Relaxed point defects in SrPbTi2O6 (Amm2)

Each is one defect in a periodic cell, named by the atoms that it adds and removes. Nearby atoms may have rearranged, and its site needn't be the most stable one. Unless it was free, the lattice is the bulk crystal's, which may come from another functional.

One O vacancy (O47Pb8Sr8Ti16), relaxed in r2SCAN+U:
79
Lattice="7.8163 7.8087 0 7.8163 -7.8087 0 0 -7.8087 -8.1093" pbc="T T T"
O 9.77 -11.698 -6.706
O 9.77 -3.919 -6.706
O 7.815 -13.599 -6.585
O 5.862 -11.713 -6.632
O 3.909 -9.828 -6.585
O 7.813 -9.817 -6.573
O 11.728 -9.817 -6.573
O 3.909 -5.79 -6.585
O 7.813 -5.801 -6.573
O 11.728 -5.801 -6.573
O 5.862 -3.904 -6.632
O 7.815 -2.019 -6.585
O 1.954 -7.809 -6.466
O 5.869 -7.809 -6.544
O 9.77 -7.809 -6.481
O 13.672 -7.809 -6.544
Ti 1.954 -5.864 -6.358
Ti 9.77 -1.945 -6.358
Ti 5.854 -9.723 -6.322
Ti 9.77 -9.726 -6.336
Ti 5.854 -5.895 -6.322
Ti 9.77 -5.891 -6.336
Ti 13.686 -5.895 -6.322
Ti 5.87 -1.914 -6.322
O 1.954 -5.651 -4.556
O 9.77 -2.157 -4.556
O 5.871 -9.891 -4.53
O 9.77 -9.911 -4.545
O 5.871 -5.726 -4.53
O 9.77 -5.707 -4.545
O 13.67 -5.726 -4.53
O 5.853 -2.082 -4.53
Sr 7.804 -11.696 -4.316
Sr 3.921 -3.887 -4.316
Sr 7.804 -3.922 -4.316
Sr 11.737 -3.922 -4.316
Pb 7.772 -7.809 -4.15
Pb 11.768 -7.809 -4.15
Pb 8.016 0 -4.088
Pb 11.524 0 -4.088
O 5.864 -7.809 -2.552
O 9.77 -7.809 -2.63
O 5.86 0 -2.552
O 7.815 -9.699 -2.521
O 3.885 -5.929 -2.51
O 7.815 -5.919 -2.521
O 11.725 -5.919 -2.521
O 1.954 -3.869 -2.461
O 5.862 -3.904 -2.479
O 9.77 -3.94 -2.461
O 13.679 -3.904 -2.479
O 3.909 -1.89 -2.521
O 7.84 -1.88 -2.51
O 11.701 -1.88 -2.51
O 7.84 1.88 -2.51
Ti 9.77 -5.868 -2.282
Ti 5.859 -5.839 -2.29
Ti 9.77 -2.08 -2.283
Ti 5.866 -1.97 -2.29
Ti 13.675 -1.97 -2.29
Ti 1.954 -1.94 -2.282
Ti 5.866 1.97 -2.29
Ti 9.77 2.08 -2.283
O 5.862 -5.957 -0.484
O 9.77 -6.033 -0.482
O 5.862 -1.851 -0.484
O 13.678 -1.851 -0.484
O 1.954 -1.776 -0.482
O 9.77 -1.704 -0.524
O 9.77 1.704 -0.524
O 5.862 1.851 -0.484
Sr 7.802 -7.809 -0.24
Sr 3.923 0 -0.24
Sr 7.792 0 -0.225
Sr 11.748 0 -0.225
Pb 3.946 -3.904 -0.083
Pb 7.779 -3.905 -0.083
Pb 11.762 -3.905 -0.083
Pb 7.779 3.905 -0.083
